Relaxed point defects in LaSb3S6 (P21/c)

Each is one defect in a periodic cell, named by the atoms that it adds and removes. Nearby atoms may have rearranged, and its site needn't be the most stable one. Unless it was free, the lattice is the bulk crystal's, which may come from another functional.

One interstitial Sb atom (La8S48Sb25, charge +3), relaxed in r2SCAN:
81
Lattice="8.0179 -10.9925 -0.0223 -8.0179 -10.9925 0.0223 7.7844 0 -11.701" pbc="T T T"
Sb 8.987 -19.021 -11.517
S 12.809 -12.435 -11.384
Sb 12.634 -7.621 -11.449
S 0.626 -12.451 -11.25
S 4.842 -12.296 -11.332
Sb 4.86 -7.504 -11.346
Sb 8.878 -7.534 -11.293
S 8.763 -12.268 -11.212
Sb 8.681 -15.687 -10.56
S 10.901 -6.186 -10.251
S 6.628 -6.113 -10.326
S 6.909 -17.316 -10.209
S 2.691 -6.371 -10.114
Sb 6.799 -21.565 -9.909
Sb 6.834 -10.438 -9.867
La 10.874 -10.98 -9.561
La 2.784 -11.227 -9.499
S 0.745 -9.102 -9.276
S 4.921 -19.812 -9.24
S 4.804 -8.885 -9.245
S 8.737 -8.868 -9.198
S 6.809 -14.466 -8.361
S 2.812 -14.396 -8.27
S 6.95 -3.506 -8.341
S 2.899 -3.539 -8.186
La 4.907 -16.577 -7.983
La 4.899 -5.657 -7.933
Sb 0.899 -16.031 -7.594
S 9.132 -11.568 -7.394
S 4.834 -0.739 -7.364
Sb 9.07 -16.205 -7.339
S 4.698 -11.658 -7.296
S 0.972 -11.606 -7.255
S 2.84 -17.909 -6.271
S 6.998 -17.905 -6.304
Sb 6.546 -13.257 -6.278
S 7.031 -6.97 -6.304
S 2.753 -6.803 -6.26
Sb 2.848 -1.865 -6.269
Sb -1.312 -13.242 -6.21
Sb 2.76 -12.923 -6.199
Sb 4.991 -20.031 -5.499
Sb 4.933 -9.081 -5.451
Sb 9.157 -8.703 -5.518
S 4.948 -15.104 -5.423
Sb 0.972 -8.843 -5.386
S 5.068 -4.159 -5.381
S 0.839 -15.05 -5.33
S 0.765 -3.988 -5.216
S 3.089 -21.289 -4.411
S 6.693 -10.402 -4.442
S -1.161 -10.345 -4.429
S 2.944 -10.233 -4.336
Sb 6.87 -5.922 -4.065
Sb -1.084 -5.912 -4.018
La 2.944 -16.454 -3.724
La 2.924 -5.277 -3.715
S -3.022 -7.607 -3.38
S 4.927 -7.509 -3.422
S 0.885 -18.534 -3.346
S 0.869 -7.473 -3.325
S 2.876 -13.016 -2.556
S 7.045 -13.052 -2.543
S -0.97 -12.97 -2.5
S 2.937 -2.095 -2.445
La 4.964 -10.858 -2.23
La -3.046 -10.788 -2.202
Sb 0.992 -0.523 -1.88
Sb 0.937 -11.422 -1.802
S 4.914 -15.737 -1.522
S -3.129 -15.706 -1.394
S 1.108 -4.867 -1.386
S 1.178 -15.884 -1.334
Sb 3.216 -14.28 -0.477
S 7.039 -9.6 -0.51
Sb -1.446 -14.099 -0.372
S -5.063 -9.761 -0.391
S -0.971 -9.429 -0.449
S 3.047 -9.363 -0.423
Sb -1.116 -3.292 -0.388
Sb -5.14 -14.519 -0.316

One interstitial Sb atom (La8S48Sb25, charge +4, atomic moments summing to 0.7 μB), relaxed in r2SCAN:
81
Lattice="8.0179 -10.9925 -0.0223 -8.0179 -10.9925 0.0223 7.7844 0 -11.701" pbc="T T T"
Sb 9.368 -7.602 -11.579
Sb 4.435 -7.076 -11.565
Sb 5.007 -18.428 -11.414
Sb 8.743 -18.642 -11.312
S 0.653 -12.488 -11.263
S 12.868 -12.381 -11.31
S 8.743 -12.428 -11.142
S 4.913 -12.305 -11.071
S 11.146 -6.084 -10.368
S 6.824 -17.086 -10.326
S 6.538 -6.42 -10.269
S 2.66 -5.971 -10.232
Sb 6.772 -21.484 -9.873
Sb 6.687 -8.921 -9.765
La 10.865 -11.024 -9.588
La 2.717 -11.091 -9.521
S 4.901 -19.806 -9.273
Sb 6.523 -11.987 -9.275
S 0.681 -8.924 -9.178
S 4.246 -8.579 -9.201
S 9.148 -8.549 -9.249
S 6.835 -14.316 -8.351
S 6.93 -3.521 -8.433
S 2.857 -14.447 -8.345
S 10.843 -14.433 -8.253
La 4.894 -16.674 -8
La 4.814 -5.592 -7.946
Sb 0.9 -16.078 -7.692
Sb 9.111 -16.187 -7.516
S 4.774 -11.612 -7.405
S 9.1 -11.48 -7.364
S 4.782 -0.713 -7.369
S 0.96 -11.621 -7.279
S 7.029 -6.941 -6.448
S 6.968 -17.968 -6.269
S 2.826 -17.872 -6.304
Sb -1.347 -13.245 -6.302
Sb 2.702 -13.025 -6.291
Sb 10.829 -12.821 -6.271
S 2.697 -6.718 -6.331
Sb 6.673 -13.394 -5.976
Sb 5 -20.048 -5.513
S 0.87 -14.979 -5.47
Sb 4.915 -9.098 -5.496
Sb 9.203 -8.753 -5.494
S 4.983 -15.171 -5.443
Sb 0.925 -8.925 -5.379
S 5.041 -4.095 -5.437
S 0.696 -3.984 -5.34
S 6.688 -10.386 -4.47
S 3.066 -21.267 -4.369
S -1.148 -10.349 -4.44
S 2.983 -10.281 -4.355
Sb 6.84 -5.965 -4.178
Sb -1.117 -6.026 -3.963
La 2.871 -16.399 -3.761
La 2.948 -5.254 -3.765
S 4.918 -7.494 -3.512
S 0.854 -18.518 -3.371
S -3.078 -7.621 -3.397
S 0.898 -7.501 -3.347
S 7.022 -13.058 -2.535
S -0.969 -12.933 -2.486
S 2.891 -13.099 -2.438
S -4.865 -12.954 -2.37
La 5.002 -10.938 -2.216
La -2.952 -10.684 -2.036
Sb 1.23 -0.356 -1.798
Sb 0.994 -11.497 -1.744
S -2.985 -15.781 -1.585
S 0.974 -15.836 -1.476
S 4.696 -15.888 -1.44
S 1.336 -4.852 -1.438
Sb -1.015 -14.505 -0.562
S -5.185 -9.763 -0.459
S 7.118 -9.552 -0.489
S 3.087 -9.515 -0.461
S -0.863 -9.302 -0.464
Sb -4.911 -14.561 -0.366
Sb 2.851 -14.529 -0.322
Sb -1.124 -3.041 -0.315

One interstitial Sb atom (La8S48Sb25, charge +2, atomic moments summing to 0.6 μB), loosely relaxed in r2SCAN:
81
Lattice="8.0179 -10.9925 -0.0223 -8.0179 -10.9925 0.0223 7.7844 0 -11.701" pbc="T T T"
Sb 9.057 -18.858 -11.369
S 4.899 -12.307 -11.416
Sb 12.581 -7.638 -11.393
S 8.749 -12.371 -11.265
S 12.946 -12.349 -11.29
Sb 8.8 -7.569 -11.291
Sb 4.847 -7.471 -11.301
S 0.679 -12.42 -11.225
S 6.729 -6.141 -10.317
S 2.972 -6.242 -10.163
S 10.859 -6.208 -10.221
Sb 6.793 -21.61 -9.964
S 6.742 -17.342 -10.027
Sb 7.99 -15.264 -10.001
Sb 6.856 -10.537 -9.934
La 10.876 -11.072 -9.62
La 2.816 -11.164 -9.534
S 4.886 -8.954 -9.258
S 4.868 -19.905 -9.24
S 0.814 -9.06 -9.218
S 8.757 -8.946 -9.228
S 6.303 -14.16 -8.584
S 6.971 -3.469 -8.348
S 2.789 -14.401 -8.234
S 2.986 -3.543 -8.169
La 4.81 -16.634 -7.956
La 4.986 -5.667 -7.96
Sb 0.899 -16.003 -7.598
S 9.113 -11.67 -7.416
S 4.818 -0.746 -7.378
S 1.006 -11.59 -7.26
Sb 1.287 -5.292 -7.348
S 4.689 -11.649 -7.225
S 7.001 -17.908 -6.335
S 7.026 -7.015 -6.282
S 2.908 -6.842 -6.282
S 2.813 -17.913 -6.24
Sb -1.319 -13.243 -6.195
Sb 6.572 -13.196 -6.248
Sb 2.745 -12.908 -6.152
Sb 2.868 -1.876 -6.234
Sb 4.932 -19.945 -5.542
Sb 9.104 -8.706 -5.513
S 5.01 -15.074 -5.436
Sb 4.876 -9.146 -5.45
Sb 0.881 -8.928 -5.4
S 5.101 -4.168 -5.377
S 0.798 -15.057 -5.32
S 0.8 -4.004 -5.301
S 6.673 -10.468 -4.467
S -1.15 -10.295 -4.512
S 3.108 -21.276 -4.423
S 2.922 -10.305 -4.302
Sb -1.068 -5.913 -4.057
Sb 6.86 -5.973 -4.043
La 2.928 -16.385 -3.68
La 2.928 -5.32 -3.733
S -3.02 -7.577 -3.405
S 4.922 -7.572 -3.405
S 0.869 -7.494 -3.371
S 0.888 -18.558 -3.339
S -0.901 -12.829 -2.687
S 7.073 -13.027 -2.521
S 2.964 -13.072 -2.443
S 2.958 -2.034 -2.445
La 4.994 -10.881 -2.153
La -3.006 -10.713 -2.207
Sb 1.071 -11.409 -1.835
Sb 1.024 -0.454 -1.829
S -3.179 -15.767 -1.467
S 4.942 -15.767 -1.504
S 1.228 -15.928 -1.419
S 1.127 -4.871 -1.442
Sb -1.4 -14.105 -0.62
S -0.866 -9.51 -0.491
S 7.107 -9.515 -0.5
Sb 3.003 -14.583 -0.407
Sb -5.134 -14.536 -0.37
S -5.067 -9.657 -0.409
S 3.056 -9.456 -0.436
Sb -1.181 -3.258 -0.38

S in place of one La atom (La7S49Sb24, charge +1), loosely relaxed in r2SCAN:
80
Lattice="8.0179 -10.9925 -0.0223 -8.0179 -10.9925 0.0223 7.7844 0 -11.701" pbc="T T T"
S 4.838 -12.395 -11.251
Sb 9.061 -7.721 -11.302
Sb 4.904 -7.379 -11.279
Sb 12.859 -7.374 -11.314
Sb 9.05 -18.767 -11.242
S 8.744 -12.486 -11.154
S 0.663 -12.385 -11.199
S 12.87 -12.216 -11.152
S 6.591 -17.022 -10.224
S 10.875 -6.176 -10.219
S 6.685 -6.069 -10.222
S 2.979 -6.219 -10.116
Sb 6.605 -21.636 -9.995
Sb 6.801 -10.575 -9.948
La 2.79 -11.064 -9.582
La 10.795 -11.086 -9.573
S 4.886 -8.949 -9.28
S 4.793 -19.885 -9.24
S 8.731 -8.966 -9.195
S 0.801 -8.983 -9.136
S 7.006 -3.385 -8.366
S 6.871 -14.371 -8.332
S 10.826 -14.329 -8.3
S 2.832 -14.402 -8.208
La 4.861 -16.64 -7.986
La 4.939 -5.489 -8.025
Sb 8.824 -15.909 -7.781
Sb 0.884 -15.994 -7.633
S 4.763 -11.68 -7.319
S 4.75 -0.707 -7.273
S 1.086 -11.585 -7.221
S 8.977 -11.621 -7.146
S 7.012 -17.919 -6.417
S 2.782 -6.919 -6.368
S 6.954 -6.948 -6.418
S 2.838 -17.896 -6.242
Sb -1.45 -13.242 -6.193
Sb 7.012 -13.174 -6.155
Sb 2.895 -12.86 -6.151
Sb 2.823 -1.969 -6.144
Sb 4.861 -9.373 -5.692
Sb 0.908 -9.284 -5.619
Sb 5.001 -19.921 -5.494
Sb 9.194 -8.66 -5.46
S 5.002 -4.051 -5.46
S 0.789 -3.986 -5.458
S 5.069 -15.183 -5.338
S 0.746 -15.104 -5.282
S 3.122 -21.195 -4.352
S 2.91 -10.478 -4.443
S -1.078 -10.26 -4.37
S 6.584 -10.287 -4.302
S 2.879 -6.559 -4.338
Sb -1.234 -5.708 -4.251
Sb 6.892 -5.711 -4.299
S 4.599 -7.564 -3.672
La 2.946 -16.392 -3.632
S 1.271 -7.566 -3.56
S 0.802 -18.422 -3.376
S -2.977 -7.505 -3.419
S -1.011 -13.02 -2.47
S 7.036 -12.972 -2.486
S 2.886 -1.953 -2.46
S 2.984 -13.104 -2.396
La -3.055 -10.869 -2.046
La 4.929 -10.896 -2.01
Sb 0.991 -0.392 -1.778
Sb 0.983 -11.53 -1.702
S 4.996 -15.829 -1.514
S -3.175 -15.717 -1.511
S 0.944 -4.832 -1.472
S 1.282 -15.95 -1.367
S -0.893 -9.583 -0.505
S 7.074 -9.465 -0.479
Sb 2.855 -3.56 -0.515
Sb -0.942 -3.466 -0.453
Sb 3.044 -14.608 -0.367
Sb -1.413 -14.316 -0.365
S -5.098 -9.568 -0.42
S 2.895 -9.551 -0.419

S in place of one La atom (La7S49Sb24, charge +3), loosely relaxed in r2SCAN:
80
Lattice="8.0179 -10.9925 -0.0223 -8.0179 -10.9925 0.0223 7.7844 0 -11.701" pbc="T T T"
Sb 4.836 -7.254 -11.383
S 4.374 -12.831 -11.295
Sb 9.175 -7.735 -11.303
Sb 9.008 -18.722 -11.231
S 0.714 -12.38 -11.246
S 12.917 -12.366 -11.18
Sb 12.893 -7.467 -11.241
S 8.673 -12.458 -11.144
S 6.627 -6.03 -10.312
S 6.647 -17.083 -10.196
S 10.97 -6.308 -10.128
S 2.857 -6.221 -10.142
Sb 6.697 -21.643 -9.898
Sb 6.777 -10.376 -9.851
La 10.808 -11.211 -9.538
La 2.78 -11.053 -9.5
S 4.832 -8.84 -9.28
S 4.867 -19.996 -9.222
S 8.746 -8.957 -9.173
S 0.717 -8.991 -9.142
S 6.983 -3.396 -8.391
S 6.886 -14.363 -8.341
S 10.817 -14.343 -8.338
S 2.802 -14.389 -8.213
La 4.926 -5.546 -8.055
La 4.88 -16.576 -7.945
Sb 8.807 -15.918 -7.75
Sb 0.876 -15.97 -7.67
S 4.754 -11.692 -7.332
S 4.757 -0.712 -7.285
S 1.066 -11.55 -7.198
S 8.991 -11.62 -7.149
S 7.015 -17.867 -6.37
S 6.941 -7.005 -6.449
S 2.787 -6.951 -6.331
S 2.85 -17.866 -6.231
Sb -1.46 -13.258 -6.202
Sb 7.026 -13.144 -6.175
Sb 2.881 -12.851 -6.152
Sb 2.836 -2.023 -6.171
Sb 4.868 -9.358 -5.653
Sb 5.013 -19.877 -5.51
Sb 0.905 -9.271 -5.548
Sb 9.209 -8.63 -5.475
S 4.989 -4.079 -5.501
S 0.799 -3.96 -5.445
S 0.717 -15.117 -5.313
S 5.041 -15.148 -5.291
S 3.136 -21.137 -4.369
S 2.899 -10.488 -4.422
S -1.114 -10.265 -4.349
S 6.584 -10.333 -4.28
S 2.906 -6.568 -4.308
Sb 6.879 -5.749 -4.349
Sb -1.265 -5.665 -4.211
La 2.894 -16.369 -3.645
S 4.622 -7.608 -3.647
S 1.29 -7.528 -3.493
S 0.793 -18.426 -3.37
S -2.995 -7.477 -3.416
S 2.923 -1.781 -2.782
S 2.878 -13.148 -2.383
S -1.031 -12.986 -2.398
S 7.074 -12.972 -2.436
La 4.89 -10.989 -2.054
La -3.071 -10.756 -2.096
Sb 8.902 -11.163 -1.753
Sb 0.927 -11.498 -1.698
S -2.953 -15.836 -1.59
S 4.755 -15.869 -1.453
S 1 -15.872 -1.334
Sb -4.696 -14.319 -1.013
S 1.383 -4.613 -0.819
S -0.948 -9.56 -0.465
S 7.066 -9.588 -0.487
Sb -1.022 -14.502 -0.387
S -5.154 -9.631 -0.392
Sb 2.943 -14.589 -0.32
S 2.931 -9.615 -0.341
Sb -0.905 -3.124 -0.236

S in place of one La atom (La7S49Sb24, charge -1), loosely relaxed in r2SCAN:
80
Lattice="8.0179 -10.9925 -0.0223 -8.0179 -10.9925 0.0223 7.7844 0 -11.701" pbc="T T T"
Sb 9.038 -7.732 -11.374
Sb 9.046 -18.765 -11.266
S 4.833 -12.383 -11.274
Sb 4.874 -7.385 -11.288
Sb 12.853 -7.348 -11.337
S 8.749 -12.459 -11.178
S 0.642 -12.393 -11.213
S 12.861 -12.187 -11.193
S 10.867 -6.18 -10.256
S 6.584 -17.021 -10.221
S 6.634 -6.069 -10.232
S 2.959 -6.216 -10.137
Sb 6.607 -21.625 -10.009
Sb 6.801 -10.566 -9.948
La 2.796 -11.103 -9.557
La 10.788 -11.045 -9.58
S 4.796 -19.862 -9.268
S 4.868 -8.955 -9.295
S 0.79 -8.98 -9.163
S 8.714 -8.93 -9.242
S 6.997 -3.412 -8.447
S 2.933 -14.378 -8.306
S 6.91 -14.446 -8.263
S 10.804 -14.396 -8.287
La 4.854 -16.667 -7.966
La 4.924 -5.485 -7.993
Sb 8.86 -15.951 -7.661
Sb 0.894 -15.985 -7.646
S 4.728 -0.706 -7.361
S 4.844 -11.665 -7.312
S 9.037 -11.583 -7.28
S 1.156 -11.548 -7.281
S 7.022 -6.776 -6.453
S 7 -18.04 -6.309
S 2.793 -17.873 -6.275
Sb -1.367 -13.156 -6.299
Sb 2.869 -12.927 -6.241
Sb 2.779 -1.907 -6.2
S 2.824 -6.928 -6.076
Sb 6.834 -13.435 -5.985
Sb 4.948 -9.498 -5.747
Sb 4.893 -20.089 -5.497
Sb 9.105 -8.662 -5.499
S 5.094 -3.928 -5.49
S 5.037 -15.185 -5.416
S 0.889 -14.959 -5.394
Sb 0.945 -8.905 -5.403
S 0.784 -4.04 -5.358
S 2.919 -21.219 -4.371
S -1.408 -10.515 -4.443
S 3.047 -10.293 -4.351
S 6.715 -10.318 -4.328
S 3.373 -6.289 -4.218
Sb 6.879 -5.681 -4.241
Sb -1.057 -6.154 -3.971
La 2.952 -16.364 -3.699
S 4.979 -7.432 -3.65
S 0.789 -18.399 -3.402
S -3.1 -7.641 -3.391
S 0.67 -7.829 -3.257
S -0.998 -13.029 -2.45
S 7.014 -12.976 -2.49
S 2.87 -1.957 -2.468
S 2.987 -13.072 -2.415
La 4.95 -10.855 -2.07
La -3.08 -10.834 -2.119
Sb 0.976 -0.388 -1.791
Sb 0.971 -11.512 -1.731
S 4.98 -15.822 -1.539
S -3.168 -15.685 -1.504
S 0.915 -4.818 -1.462
S 1.296 -15.933 -1.417
S -0.905 -9.581 -0.512
S 2.894 -9.521 -0.459
S 7.077 -9.461 -0.499
Sb 2.842 -3.546 -0.517
Sb 3.043 -14.6 -0.399
S -5.125 -9.587 -0.423
Sb -0.98 -3.456 -0.449
Sb -1.402 -14.285 -0.34

S in place of one La atom (La7S49Sb24, charge -3), loosely relaxed in r2SCAN:
80
Lattice="8.0179 -10.9925 -0.0223 -8.0179 -10.9925 0.0223 7.7844 0 -11.701" pbc="T T T"
Sb 9.041 -7.708 -11.388
Sb 9.02 -18.736 -11.29
Sb 4.891 -7.344 -11.263
Sb 12.848 -7.334 -11.329
S 8.766 -12.454 -11.161
S 0.656 -12.385 -11.153
S 4.803 -12.409 -11.212
S 12.858 -12.173 -11.208
S 6.589 -17.032 -10.225
S 10.858 -6.196 -10.23
S 6.673 -6.047 -10.22
S 2.962 -6.202 -10.112
Sb 6.637 -21.604 -9.962
Sb 6.816 -10.539 -9.931
La 10.802 -11.045 -9.558
La 2.813 -11.037 -9.529
S 4.806 -19.851 -9.263
S 4.922 -8.934 -9.298
S 0.693 -8.993 -9.22
S 8.728 -8.915 -9.249
S 7.036 -3.343 -8.396
S 2.906 -14.481 -8.264
S 6.911 -14.452 -8.323
S 10.814 -14.227 -8.341
La 4.958 -5.293 -7.987
La 4.931 -16.658 -7.885
Sb 9.031 -15.952 -7.59
Sb 1.002 -16.062 -7.502
S 4.762 -11.635 -7.415
S 1.172 -11.515 -7.284
S 9.015 -11.513 -7.267
S 4.725 -0.595 -7.325
S 2.686 -7.97 -6.797
S 6.86 -6.865 -6.351
S 2.774 -17.779 -6.296
Sb 2.936 -12.878 -6.275
S -0.883 -7.098 -6.289
Sb 6.802 -13.329 -6.152
Sb -1.36 -13.193 -6.224
Sb 2.812 -1.85 -6.189
S 2.958 -6.095 -6.039
Sb 5.029 -9.17 -5.496
Sb 4.843 -20.06 -5.415
S 5.099 -15.163 -5.391
S 8.759 -14.857 -5.398
Sb 8.904 -8.873 -5.39
S 5.002 -3.827 -5.442
S 0.823 -14.981 -5.306
Sb 1.024 -9.12 -5.235
S 2.849 -21.18 -4.298
S -1.601 -10.58 -4.318
S 3.187 -10.459 -4.309
S 6.979 -10.388 -4.333
Sb -0.914 -6.117 -4.022
Sb 6.706 -6.012 -4.043
La 2.973 -16.313 -3.76
S 4.921 -7.687 -3.455
S 0.78 -18.419 -3.358
S -3.031 -7.559 -3.359
S 1.026 -7.568 -3.338
S -0.998 -13.027 -2.388
S 3.019 -13.04 -2.372
S 7.004 -12.964 -2.429
S 2.837 -1.993 -2.423
La -3.142 -10.873 -2.018
La 5.001 -10.773 -2.047
Sb 0.935 -0.413 -1.753
Sb 0.987 -11.506 -1.708
S 5.008 -15.77 -1.512
S 1.335 -15.931 -1.438
S -3.184 -15.695 -1.448
S 0.87 -4.79 -1.377
S -0.918 -9.59 -0.514
S 7.088 -9.456 -0.473
Sb 3.048 -14.585 -0.382
S -5.109 -9.519 -0.388
S 2.888 -9.539 -0.434
Sb 2.809 -3.558 -0.448
Sb -1.037 -3.425 -0.358
Sb -1.424 -14.287 -0.285

S in place of one La atom (La7S49Sb24, charge -5), loosely relaxed in r2SCAN:
80
Lattice="8.0179 -10.9925 -0.0223 -8.0179 -10.9925 0.0223 7.7844 0 -11.701" pbc="T T T"
Sb 9.04 -18.644 -11.258
Sb 9.065 -7.543 -11.297
Sb 4.875 -7.344 -11.303
S 4.805 -12.371 -11.208
S 8.74 -12.4 -11.157
S 0.615 -12.377 -11.141
S 12.828 -12.102 -11.146
S 6.835 -17.053 -10.389
S 6.637 -6.046 -10.237
S 10.675 -6.038 -10.209
S 2.969 -6.171 -10.116
Sb 6.48 -21.372 -9.851
Sb 6.799 -10.492 -9.945
La 2.774 -11.03 -9.552
La 10.808 -10.982 -9.491
S 4.878 -8.914 -9.326
S 4.712 -19.788 -9.156
S 0.726 -8.92 -9.194
S 8.711 -8.887 -9.237
S 6.889 -14.533 -8.406
S 6.966 -3.409 -8.376
S 2.907 -14.522 -8.294
S 10.889 -14.297 -8.305
La 4.913 -16.825 -8.049
La 5.003 -5.444 -7.834
Sb 9.051 -15.97 -7.595
Sb 1.074 -16.13 -7.549
S 4.714 -11.652 -7.489
S 1.147 -11.585 -7.315
S 8.975 -11.629 -7.278
S 4.707 -0.626 -7.265
S 2.806 -7.876 -6.772
S 2.75 -17.808 -6.362
S -0.904 -7.083 -6.385
Sb 6.817 -13.334 -6.276
Sb 2.923 -12.924 -6.29
S 6.82 -7.174 -6.281
Sb -1.298 -13.284 -6.189
Sb 2.864 -1.93 -6.143
S 2.891 -6.026 -5.934
Sb 5.071 -9.143 -5.557
Sb 4.828 -20.212 -5.475
S 5.059 -15.262 -5.502
Sb 8.698 -8.823 -5.463
S 0.84 -15.008 -5.35
S 8.698 -14.86 -5.423
S 5.032 -3.838 -5.402
Sb 1.057 -9.163 -5.265
S 6.982 -10.434 -4.385
S 2.951 -21.313 -4.288
S -1.459 -10.537 -4.344
S 3.077 -10.487 -4.297
Sb -1.015 -6.149 -4.115
La 2.967 -16.363 -3.835
S 4.857 -7.888 -3.35
S -3.066 -7.589 -3.428
S 0.938 -7.624 -3.381
S 0.891 -18.637 -3.251
Sb -1.255 -17.286 -3.114
S -0.989 -12.967 -2.39
S 6.994 -12.913 -2.406
S 3.023 -12.946 -2.341
S 2.831 -2.018 -2.331
La -3.12 -10.893 -2.087
La 4.983 -10.741 -2.019
Sb 1.007 -0.374 -1.719
S 4.982 -15.736 -1.555
Sb 1.086 -11.278 -1.648
S 1.369 -15.899 -1.488
S -3.227 -15.562 -1.389
S 0.825 -4.747 -1.367
S -0.961 -9.555 -0.526
S 7.06 -9.388 -0.452
Sb -2.432 -17.914 -0.429
Sb 3.068 -14.538 -0.408
S -5.094 -9.576 -0.404
S 2.834 -9.57 -0.432
Sb -1.075 -3.362 -0.353
Sb -1.308 -14.094 -0.271
Sb 2.703 -3.549 -0.271

S in place of one La atom (La7S49Sb24, charge -2, atomic moments summing to 0.7 μB), loosely relaxed in r2SCAN:
80
Lattice="8.0179 -10.9925 -0.0223 -8.0179 -10.9925 0.0223 7.7844 0 -11.701" pbc="T T T"
Sb 9.036 -7.709 -11.38
Sb 9.034 -18.737 -11.272
Sb 4.898 -7.351 -11.263
Sb 12.851 -7.332 -11.325
S 8.773 -12.466 -11.161
S 0.661 -12.389 -11.156
S 4.812 -12.412 -11.217
S 12.876 -12.161 -11.189
S 6.596 -17.029 -10.22
S 10.86 -6.191 -10.228
S 6.677 -6.053 -10.217
S 2.971 -6.196 -10.121
Sb 6.635 -21.602 -9.956
Sb 6.826 -10.544 -9.932
La 2.814 -11.047 -9.537
La 10.796 -11.045 -9.546
S 4.808 -19.849 -9.255
S 4.924 -8.947 -9.293
S 0.734 -8.978 -9.182
S 8.725 -8.911 -9.241
S 7.014 -3.352 -8.393
S 2.897 -14.486 -8.255
S 6.886 -14.412 -8.333
S 10.806 -14.213 -8.341
La 4.938 -5.316 -8.002
La 4.915 -16.692 -7.912
Sb 8.94 -15.857 -7.677
Sb 0.995 -16.066 -7.518
S 4.778 -11.657 -7.373
S 1.177 -11.524 -7.273
S 4.733 -0.612 -7.31
S 9.001 -11.51 -7.24
S 2.763 -7.913 -6.777
S 2.758 -17.79 -6.288
Sb 2.918 -12.9 -6.252
S -0.894 -7.094 -6.31
S 6.815 -6.915 -6.342
Sb -1.363 -13.218 -6.218
Sb 2.801 -1.842 -6.175
Sb 6.77 -13.313 -6.124
S 2.933 -6.079 -5.993
Sb 4.875 -20.061 -5.432
S 5.081 -15.169 -5.417
S 8.762 -14.877 -5.433
Sb 5.023 -9.158 -5.44
Sb 8.954 -8.829 -5.414
S 5 -3.871 -5.442
S 0.804 -15.005 -5.312
Sb 1.004 -9.126 -5.244
S 6.925 -10.384 -4.366
S 2.873 -21.171 -4.306
S -1.532 -10.546 -4.33
S 3.137 -10.438 -4.308
Sb -0.919 -6.117 -4.041
Sb 6.708 -6.006 -4.046
La 2.966 -16.311 -3.738
S 0.781 -18.424 -3.356
S 4.892 -7.66 -3.446
S -3.025 -7.551 -3.383
S 1.007 -7.597 -3.346
S -0.992 -13.029 -2.4
S 3.03 -13.04 -2.371
S 7.016 -12.957 -2.436
S 2.843 -1.987 -2.428
La -3.118 -10.873 -2.03
La 5.003 -10.774 -2.03
Sb 0.993 -11.507 -1.702
Sb 0.957 -0.405 -1.743
S 5.016 -15.786 -1.522
S -3.178 -15.704 -1.459
S 1.34 -15.934 -1.426
S 0.877 -4.796 -1.398
S -0.909 -9.585 -0.51
S 7.099 -9.445 -0.456
Sb 2.819 -3.565 -0.46
Sb 3.063 -14.59 -0.382
S -5.105 -9.526 -0.386
S 2.891 -9.536 -0.43
Sb -1.024 -3.444 -0.382
Sb -1.418 -14.292 -0.301

S in place of one La atom (La7S49Sb24, charge -4, atomic moments summing to 0.5 μB), loosely relaxed in r2SCAN:
80
Lattice="8.0179 -10.9925 -0.0223 -8.0179 -10.9925 0.0223 7.7844 0 -11.701" pbc="T T T"
Sb 9.029 -7.714 -11.435
Sb 9.022 -18.714 -11.291
Sb 4.894 -7.338 -11.283
Sb 12.857 -7.327 -11.329
S 4.811 -12.395 -11.235
S 8.77 -12.432 -11.163
S 12.885 -12.15 -11.169
S 0.677 -12.398 -11.131
S 10.861 -6.196 -10.27
S 6.591 -17.008 -10.249
S 6.661 -6.029 -10.236
S 2.976 -6.206 -10.11
Sb 6.651 -21.58 -9.922
Sb 6.814 -10.559 -9.948
La 10.801 -11.019 -9.565
La 2.766 -10.981 -9.521
S 4.814 -19.831 -9.261
S 4.933 -8.924 -9.312
S 8.724 -8.905 -9.28
S 0.711 -8.902 -9.185
S 2.843 -14.411 -8.357
S 6.938 -14.423 -8.353
S 6.966 -3.35 -8.405
S 10.789 -14.332 -8.313
La 4.938 -5.359 -7.956
La 4.904 -16.51 -7.919
Sb 8.993 -16.08 -7.557
Sb 1.031 -16.071 -7.498
S 4.756 -11.648 -7.508
S 1.153 -11.463 -7.268
S 9.038 -11.516 -7.299
S 4.679 -0.616 -7.341
S 2.719 -8.231 -6.514
S 6.972 -17.991 -6.364
S 6.914 -6.85 -6.374
S 2.808 -17.636 -6.313
Sb 2.94 -12.86 -6.314
Sb 6.83 -13.299 -6.187
Sb -1.38 -13.222 -6.243
Sb 2.811 -1.894 -6.224
S 2.896 -6.252 -6.002
Sb 4.748 -19.939 -5.469
Sb 5.061 -9.248 -5.537
S 5.047 -15.001 -5.415
S 0.731 -3.916 -5.384
S 4.994 -3.854 -5.444
S 0.784 -14.936 -5.332
Sb 8.896 -8.947 -5.32
Sb 0.809 -9.457 -4.913
S -1.689 -10.5 -4.399
S 2.876 -21.194 -4.287
S 3.575 -10.76 -4.343
S 7.223 -10.452 -4.269
Sb -1.003 -6.062 -4.071
Sb 6.718 -6.033 -4.066
La 2.954 -16.189 -3.763
S 4.98 -7.764 -3.49
S 0.821 -18.373 -3.362
S -3.137 -7.49 -3.404
S 0.726 -7.651 -3.243
S -0.977 -12.974 -2.425
S 7.045 -12.987 -2.409
S 2.858 -1.983 -2.43
S 3.036 -13.042 -2.339
La -3.145 -10.845 -2.028
La 5.098 -10.78 -2.031
Sb 1.03 -11.459 -1.747
Sb 0.951 -0.413 -1.749
S -3.143 -15.657 -1.455
S 4.989 -15.749 -1.486
S 1.313 -15.88 -1.407
S 0.912 -4.788 -1.371
S -0.907 -9.59 -0.528
S 2.893 -9.526 -0.481
S -5.107 -9.507 -0.395
S 7.144 -9.446 -0.436
Sb 2.855 -3.527 -0.44
Sb 3.034 -14.557 -0.328
Sb -1.374 -14.249 -0.314
Sb -0.999 -3.441 -0.339
